Relaxed structures from a DFT study of N2O adsorbed on bare Rh(111)

They can include metastable forms and reference structures, such as a clean host or a free molecule. Learned potentials proposed many of the starting structures, and made any amorphous part.

A slab (N2ORh64), relaxed in r2SCAN+rVV10 with the first 32 atoms held:
67
Lattice="10.7142 0 0 -5.3571 9.2788 0 0 0 23" pbc="T T F"
Rh 0 1.546 5
Rh 2.679 1.546 5
Rh 5.357 1.546 5
Rh 8.036 1.546 5
Rh -1.339 3.866 5
Rh 1.339 3.866 5
Rh 4.018 3.866 5
Rh 6.696 3.866 5
Rh -2.679 6.186 5
Rh 0 6.186 5
Rh 2.679 6.186 5
Rh 5.357 6.186 5
Rh -4.018 8.506 5
Rh -1.339 8.506 5
Rh 1.339 8.506 5
Rh 4.018 8.506 5
Rh 1.339 0.773 7.187
Rh 4.018 0.773 7.187
Rh 6.696 0.773 7.187
Rh 9.375 0.773 7.187
Rh 0 3.093 7.187
Rh 2.679 3.093 7.187
Rh 5.357 3.093 7.187
Rh 8.036 3.093 7.187
Rh -1.339 5.413 7.187
Rh 1.339 5.413 7.187
Rh 4.018 5.413 7.187
Rh 6.696 5.413 7.187
Rh -2.679 7.732 7.187
Rh 0 7.732 7.187
Rh 2.679 7.732 7.187
Rh 5.357 7.732 7.187
Rh 5.356 0.003 9.331
Rh 8.029 0.006 9.338
Rh 10.698 0.008 9.332
Rh 1.332 2.322 9.332
Rh 4.015 2.322 9.332
Rh 6.701 2.328 9.334
Rh 0.008 4.641 9.326
Rh 2.678 4.64 9.321
Rh 5.36 4.644 9.34
Rh -1.336 6.96 9.348
Rh 1.336 6.957 9.335
Rh 6.688 6.956 9.331
Rh -2.689 9.277 9.329
Rh -1.338 2.351 9.373
Rh -2.657 4.636 9.362
Rh 3.984 6.948 9.376
Rh 0.001 1.538 11.487
Rh 2.674 1.542 11.488
Rh 5.358 1.555 11.484
Rh 8.035 1.562 11.494
Rh 1.403 3.789 11.513
Rh 4.068 3.848 11.486
Rh 6.698 3.882 11.496
Rh -2.727 6.221 11.481
Rh 5.323 6.196 11.495
Rh -0.09 6.278 11.529
Rh -4.042 8.514 11.482
Rh -1.364 8.547 11.485
Rh 3.998 8.509 11.492
Rh 1.328 8.562 11.493
Rh -1.331 3.898 11.617
Rh 2.669 6.197 11.628
N 1.245 5.247 12.788
O -0.71 4.44 13.511
N 0.119 5.485 13.486

A slab (N2ORh64), relaxed in r2SCAN+rVV10 with the first 32 atoms held:
67
Lattice="10.7142 0 0 -5.3571 9.2788 0 0 0 23" pbc="T T F"
Rh 0 1.546 5
Rh 2.679 1.546 5
Rh 5.357 1.546 5
Rh 8.036 1.546 5
Rh -1.339 3.866 5
Rh 1.339 3.866 5
Rh 4.018 3.866 5
Rh 6.696 3.866 5
Rh -2.679 6.186 5
Rh 0 6.186 5
Rh 2.679 6.186 5
Rh 5.357 6.186 5
Rh -4.018 8.506 5
Rh -1.339 8.506 5
Rh 1.339 8.506 5
Rh 4.018 8.506 5
Rh 1.339 0.773 7.187
Rh 4.018 0.773 7.187
Rh 6.696 0.773 7.187
Rh 9.375 0.773 7.187
Rh 0 3.093 7.187
Rh 2.679 3.093 7.187
Rh 5.357 3.093 7.187
Rh 8.036 3.093 7.187
Rh -1.339 5.413 7.187
Rh 1.339 5.413 7.187
Rh 4.018 5.413 7.187
Rh 6.696 5.413 7.187
Rh -2.679 7.732 7.187
Rh 0 7.732 7.187
Rh 2.679 7.732 7.187
Rh 5.357 7.732 7.187
Rh 0 0 9.33
Rh -1.347 2.335 9.331
Rh 1.331 2.326 9.338
Rh 4.011 2.32 9.333
Rh 6.685 2.326 9.338
Rh 2.671 4.644 9.331
Rh 5.353 4.645 9.333
Rh -2.68 4.654 9.35
Rh -0.007 4.655 9.343
Rh -4.014 6.961 9.343
Rh -1.348 6.964 9.33
Rh 1.322 6.957 9.344
Rh 4.008 6.963 9.338
Rh -2.679 9.275 9.342
Rh 2.662 9.278 9.331
Rh -0.014 9.273 9.35
Rh 5.337 1.543 11.489
Rh -0.02 1.558 11.483
Rh 2.663 1.57 11.489
Rh 8.022 1.554 11.484
Rh -1.348 3.844 11.482
Rh 1.342 3.859 11.49
Rh 4.017 3.867 11.485
Rh 6.689 3.886 11.489
Rh 2.686 6.187 11.49
Rh 5.33 6.188 11.489
Rh -4.078 8.54 11.482
Rh 1.355 8.525 11.483
Rh 3.998 8.518 11.483
Rh -2.713 6.198 11.59
Rh 0.044 6.16 11.592
Rh -1.367 8.53 11.589
N -1.887 7.276 13.087
N -0.735 6.613 13.343
O -0.333 6.386 14.456

A slab (N2ORh64), relaxed in r2SCAN+rVV10 with the first 32 atoms held:
67
Lattice="10.7142 0 0 -5.3571 9.2788 0 0 0 23" pbc="T T F"
Rh 0 1.546 5
Rh 2.679 1.546 5
Rh 5.357 1.546 5
Rh 8.036 1.546 5
Rh -1.339 3.866 5
Rh 1.339 3.866 5
Rh 4.018 3.866 5
Rh 6.696 3.866 5
Rh -2.679 6.186 5
Rh 0 6.186 5
Rh 2.679 6.186 5
Rh 5.357 6.186 5
Rh -4.018 8.506 5
Rh -1.339 8.506 5
Rh 1.339 8.506 5
Rh 4.018 8.506 5
Rh 1.339 0.773 7.187
Rh 4.018 0.773 7.187
Rh 6.696 0.773 7.187
Rh 9.375 0.773 7.187
Rh 0 3.093 7.187
Rh 2.679 3.093 7.187
Rh 5.357 3.093 7.187
Rh 8.036 3.093 7.187
Rh -1.339 5.413 7.187
Rh 1.339 5.413 7.187
Rh 4.018 5.413 7.187
Rh 6.696 5.413 7.187
Rh -2.679 7.732 7.187
Rh 0 7.732 7.187
Rh 2.679 7.732 7.187
Rh 5.357 7.732 7.187
Rh 2.674 0.003 9.34
Rh 5.352 0.003 9.336
Rh 8.03 0.003 9.335
Rh 10.711 0.002 9.341
Rh 1.335 2.322 9.337
Rh 4.014 2.322 9.336
Rh 6.692 2.322 9.337
Rh 9.37 2.322 9.336
Rh -0.005 4.642 9.337
Rh 2.674 4.642 9.338
Rh 5.352 4.64 9.335
Rh 8.03 4.642 9.335
Rh -1.345 6.962 9.336
Rh 1.334 6.962 9.337
Rh 4.014 6.962 9.337
Rh 6.69 6.963 9.344
Rh -0.009 1.555 11.49
Rh 2.673 1.554 11.489
Rh 5.35 1.551 11.491
Rh 8.028 1.551 11.491
Rh -1.347 3.87 11.491
Rh 1.332 3.871 11.492
Rh 4.01 3.87 11.491
Rh 6.69 3.87 11.491
Rh -2.68 6.185 11.488
Rh -0.007 6.19 11.492
Rh 2.671 6.19 11.492
Rh 5.346 6.184 11.491
Rh -4.022 8.514 11.507
Rh -1.342 8.509 11.49
Rh 1.332 8.51 11.491
Rh 4.004 8.51 11.487
O -4.083 8.414 14.256
N 6.075 7.402 14.52
N 5.54 6.43 14.715

A slab (N2ORh64), relaxed in r2SCAN+rVV10 with the first 32 atoms held:
67
Lattice="10.7142 0 0 -5.3571 9.2788 0 0 0 23" pbc="T T F"
Rh 0 1.546 5
Rh 2.679 1.546 5
Rh 5.357 1.546 5
Rh 8.036 1.546 5
Rh -1.339 3.866 5
Rh 1.339 3.866 5
Rh 4.018 3.866 5
Rh 6.696 3.866 5
Rh -2.679 6.186 5
Rh 0 6.186 5
Rh 2.679 6.186 5
Rh 5.357 6.186 5
Rh -4.018 8.506 5
Rh -1.339 8.506 5
Rh 1.339 8.506 5
Rh 4.018 8.506 5
Rh 1.339 0.773 7.187
Rh 4.018 0.773 7.187
Rh 6.696 0.773 7.187
Rh 9.375 0.773 7.187
Rh 0 3.093 7.187
Rh 2.679 3.093 7.187
Rh 5.357 3.093 7.187
Rh 8.036 3.093 7.187
Rh -1.339 5.413 7.187
Rh 1.339 5.413 7.187
Rh 4.018 5.413 7.187
Rh 6.696 5.413 7.187
Rh -2.679 7.732 7.187
Rh 0 7.732 7.187
Rh 2.679 7.732 7.187
Rh 5.357 7.732 7.187
Rh 0 0.006 9.326
Rh 2.672 0.006 9.324
Rh 5.351 0.005 9.331
Rh 8.034 0.002 9.331
Rh -1.328 2.317 9.348
Rh 1.335 2.326 9.342
Rh 6.693 2.325 9.334
Rh -2.676 4.638 9.335
Rh 5.349 4.64 9.333
Rh -1.342 6.957 9.333
Rh 1.335 6.956 9.328
Rh 4.013 6.959 9.333
Rh 3.997 2.317 9.351
Rh 0.007 4.635 9.354
Rh 2.664 4.633 9.357
Rh -4.021 6.976 9.352
Rh 5.345 1.547 11.486
Rh 8.033 1.548 11.486
Rh -1.367 3.865 11.486
Rh 4.031 3.861 11.482
Rh 6.69 3.872 11.488
Rh -2.693 6.2 11.486
Rh -0.021 6.208 11.483
Rh 2.691 6.203 11.48
Rh 5.358 6.202 11.484
Rh -1.296 8.486 11.484
Rh 1.334 8.518 11.485
Rh 3.962 8.49 11.485
Rh 2.701 1.539 11.565
Rh -0.039 1.553 11.567
Rh -4.018 8.486 11.576
Rh 1.33 3.92 11.658
O 1.318 0.78 12.776
N 1.325 3.9 13.582
N 1.324 3.879 14.689

A slab (N2ORh64), relaxed in rev-vdW-DF2 with the first 32 atoms held:
67
Lattice="10.7806 0 0 -5.3903 9.3363 0 0 0 23.1426" pbc="T T F"
Rh 0 1.556 5.031
Rh 2.696 1.556 5.031
Rh 5.39 1.556 5.031
Rh 8.086 1.556 5.031
Rh -1.347 3.89 5.031
Rh 1.347 3.89 5.031
Rh 4.043 3.89 5.031
Rh 6.737 3.89 5.031
Rh -2.696 6.224 5.031
Rh 0 6.224 5.031
Rh 2.696 6.224 5.031
Rh 5.39 6.224 5.031
Rh -4.043 8.559 5.031
Rh -1.347 8.559 5.031
Rh 1.347 8.559 5.031
Rh 4.043 8.559 5.031
Rh 1.347 0.778 7.232
Rh 4.043 0.778 7.232
Rh 6.737 0.778 7.232
Rh 9.433 0.778 7.232
Rh 0 3.112 7.232
Rh 2.696 3.112 7.232
Rh 5.39 3.112 7.232
Rh 8.086 3.112 7.232
Rh -1.347 5.447 7.232
Rh 1.347 5.447 7.232
Rh 4.043 5.447 7.232
Rh 6.738 5.447 7.232
Rh -2.696 7.78 7.232
Rh 0 7.78 7.232
Rh 2.696 7.78 7.232
Rh 5.39 7.78 7.232
Rh 2.699 0 9.407
Rh 10.776 0.003 9.399
Rh -1.349 2.34 9.391
Rh 1.339 2.339 9.391
Rh 4.04 2.335 9.394
Rh 6.732 2.335 9.397
Rh -2.697 4.676 9.394
Rh -0.005 4.689 9.414
Rh 2.686 4.675 9.395
Rh 5.384 4.673 9.393
Rh -4.042 7.006 9.396
Rh -1.348 7.011 9.405
Rh 1.339 7.008 9.401
Rh 4.031 7.007 9.397
Rh -0.004 9.333 9.395
Rh 2.681 9.335 9.409
Rh -0.009 1.556 11.56
Rh 2.681 1.573 11.56
Rh 5.378 1.616 11.559
Rh 8.084 1.568 11.558
Rh -1.36 3.883 11.559
Rh 1.341 3.88 11.56
Rh 4.034 3.901 11.556
Rh 6.734 3.901 11.559
Rh -2.739 6.215 11.56
Rh 2.721 6.213 11.562
Rh 5.382 6.239 11.559
Rh -4.039 8.563 11.56
Rh 4.021 8.566 11.56
Rh -0.004 6.162 11.662
Rh -1.364 8.592 11.655
Rh 1.342 8.586 11.651
N -0.011 8.373 13.166
N -0.029 7.044 13.436
O -0.054 6.585 14.559

A slab (N2ORh64), relaxed in vdW-DF2 with the first 32 atoms held:
67
Lattice="11.1738 0 0 -5.5869 9.6768 0 0 0 23.9867" pbc="T T F"
Rh 0 1.612 5.214
Rh 2.794 1.612 5.214
Rh 5.587 1.612 5.214
Rh 8.381 1.612 5.214
Rh -1.396 4.032 5.214
Rh 1.396 4.032 5.214
Rh 4.19 4.032 5.214
Rh 6.983 4.032 5.214
Rh -2.794 6.451 5.214
Rh 0 6.451 5.214
Rh 2.794 6.451 5.214
Rh 5.587 6.451 5.214
Rh -4.19 8.871 5.214
Rh -1.396 8.871 5.214
Rh 1.396 8.871 5.214
Rh 4.19 8.871 5.214
Rh 1.396 0.806 7.495
Rh 4.19 0.806 7.495
Rh 6.983 0.806 7.495
Rh 9.777 0.806 7.495
Rh 0 3.226 7.495
Rh 2.794 3.226 7.495
Rh 5.587 3.226 7.495
Rh 8.381 3.226 7.495
Rh -1.396 5.645 7.495
Rh 1.396 5.645 7.495
Rh 4.19 5.645 7.495
Rh 6.983 5.645 7.495
Rh -2.794 8.064 7.495
Rh 0 8.064 7.495
Rh 2.794 8.064 7.495
Rh 5.587 8.064 7.495
Rh 11.17 0.003 9.738
Rh -1.396 2.425 9.727
Rh 1.387 2.424 9.728
Rh 4.187 2.42 9.731
Rh 6.979 2.42 9.734
Rh -2.794 4.848 9.732
Rh 2.783 4.846 9.733
Rh 5.581 4.846 9.729
Rh -4.187 7.264 9.732
Rh -1.394 7.267 9.746
Rh 1.384 7.265 9.742
Rh 4.176 7.265 9.734
Rh -0.004 9.673 9.735
Rh -0.004 4.864 9.759
Rh -2.784 9.674 9.753
Rh 2.775 9.673 9.755
Rh -0.008 1.61 11.978
Rh 2.78 1.635 11.982
Rh 8.38 1.628 11.979
Rh 5.574 1.695 11.972
Rh -1.412 4.02 11.979
Rh 1.391 4.017 11.981
Rh 4.182 4.047 11.975
Rh 6.98 4.047 11.978
Rh -2.847 6.439 11.977
Rh 2.827 6.438 11.979
Rh 5.579 6.473 11.977
Rh -4.181 8.877 11.981
Rh 4.163 8.879 11.981
Rh -0.002 6.356 12.102
Rh -1.422 8.92 12.098
Rh 1.399 8.912 12.091
N -0.014 8.635 13.629
N -0.026 7.308 13.903
O -0.049 6.848 15.043

A slab (N2ORh64), relaxed in rev-vdW-DF2 with the first 32 atoms held:
67
Lattice="10.7806 0 0 -5.3903 9.3363 0 0 0 23.1426" pbc="T T F"
Rh 0 1.556 5.031
Rh 2.696 1.556 5.031
Rh 5.39 1.556 5.031
Rh 8.086 1.556 5.031
Rh -1.347 3.89 5.031
Rh 1.347 3.89 5.031
Rh 4.043 3.89 5.031
Rh 6.737 3.89 5.031
Rh -2.696 6.224 5.031
Rh 0 6.224 5.031
Rh 2.696 6.224 5.031
Rh 5.39 6.224 5.031
Rh -4.043 8.559 5.031
Rh -1.347 8.559 5.031
Rh 1.347 8.559 5.031
Rh 4.043 8.559 5.031
Rh 1.347 0.778 7.232
Rh 4.043 0.778 7.232
Rh 6.737 0.778 7.232
Rh 9.433 0.778 7.232
Rh 0 3.112 7.232
Rh 2.696 3.112 7.232
Rh 5.39 3.112 7.232
Rh 8.086 3.112 7.232
Rh -1.347 5.447 7.232
Rh 1.347 5.447 7.232
Rh 4.043 5.447 7.232
Rh 6.738 5.447 7.232
Rh -2.696 7.78 7.232
Rh 0 7.78 7.232
Rh 2.696 7.78 7.232
Rh 5.39 7.78 7.232
Rh -0.002 0.005 9.387
Rh 2.688 0.006 9.385
Rh 5.384 0.005 9.391
Rh 8.082 0.003 9.39
Rh -1.337 2.332 9.408
Rh 1.343 2.343 9.403
Rh 4.022 2.332 9.41
Rh 6.734 2.339 9.394
Rh -2.694 4.668 9.395
Rh 0.006 4.664 9.414
Rh 2.68 4.663 9.417
Rh 5.382 4.669 9.393
Rh -4.047 7.019 9.411
Rh -1.351 7.001 9.393
Rh 1.343 7 9.39
Rh 4.037 7.002 9.393
Rh 2.714 1.548 11.633
Rh -0.034 1.56 11.635
Rh 5.378 1.558 11.558
Rh 8.083 1.558 11.558
Rh -1.375 3.888 11.557
Rh 4.057 3.885 11.553
Rh 6.732 3.896 11.559
Rh -2.71 6.238 11.558
Rh -0.021 6.247 11.554
Rh 2.707 6.242 11.551
Rh 5.391 6.239 11.555
Rh -4.044 8.541 11.644
Rh -1.307 8.539 11.555
Rh 3.989 8.544 11.556
Rh 1.341 8.57 11.557
Rh 1.339 3.944 11.727
O 1.327 0.783 12.861
N 1.333 3.934 13.659
N 1.332 3.921 14.775

A slab (N2ORh64), relaxed in vdW-DF2 with the first 32 atoms held:
67
Lattice="11.1738 0 0 -5.5869 9.6768 0 0 0 23.9867" pbc="T T F"
Rh 0 1.612 5.214
Rh 2.794 1.612 5.214
Rh 5.587 1.612 5.214
Rh 8.381 1.612 5.214
Rh -1.396 4.032 5.214
Rh 1.396 4.032 5.214
Rh 4.19 4.032 5.214
Rh 6.983 4.032 5.214
Rh -2.794 6.451 5.214
Rh 0 6.451 5.214
Rh 2.794 6.451 5.214
Rh 5.587 6.451 5.214
Rh -4.19 8.871 5.214
Rh -1.396 8.871 5.214
Rh 1.396 8.871 5.214
Rh 4.19 8.871 5.214
Rh 1.396 0.806 7.495
Rh 4.19 0.806 7.495
Rh 6.983 0.806 7.495
Rh 9.777 0.806 7.495
Rh 0 3.226 7.495
Rh 2.794 3.226 7.495
Rh 5.587 3.226 7.495
Rh 8.381 3.226 7.495
Rh -1.396 5.645 7.495
Rh 1.396 5.645 7.495
Rh 4.19 5.645 7.495
Rh 6.983 5.645 7.495
Rh -2.794 8.064 7.495
Rh 0 8.064 7.495
Rh 2.794 8.064 7.495
Rh 5.587 8.064 7.495
Rh 0.002 0.006 9.727
Rh 2.786 0.007 9.723
Rh 5.581 0.005 9.727
Rh 8.38 0.003 9.726
Rh -1.381 2.416 9.748
Rh 1.393 2.426 9.746
Rh 6.982 2.425 9.732
Rh -2.789 4.838 9.732
Rh 5.58 4.838 9.729
Rh -1.399 7.255 9.729
Rh 1.393 7.253 9.725
Rh 4.187 7.256 9.73
Rh 4.168 2.416 9.751
Rh 0.012 4.829 9.761
Rh 2.776 4.828 9.764
Rh -4.193 7.278 9.752
Rh 5.575 1.613 11.979
Rh 8.382 1.613 11.978
Rh -1.425 4.027 11.977
Rh 4.211 4.022 11.972
Rh 6.98 4.037 11.977
Rh -2.808 6.467 11.98
Rh -0.024 6.476 11.97
Rh 2.811 6.473 11.966
Rh 5.593 6.467 11.975
Rh -1.342 8.845 11.973
Rh 4.125 8.849 11.975
Rh 1.394 8.885 11.975
Rh -0.071 1.634 12.079
Rh 2.853 1.62 12.075
Rh -4.189 8.813 12.091
Rh 1.389 4.106 12.176
O 1.378 0.813 13.233
N 1.39 4.094 14.19
N 1.39 4.086 15.304
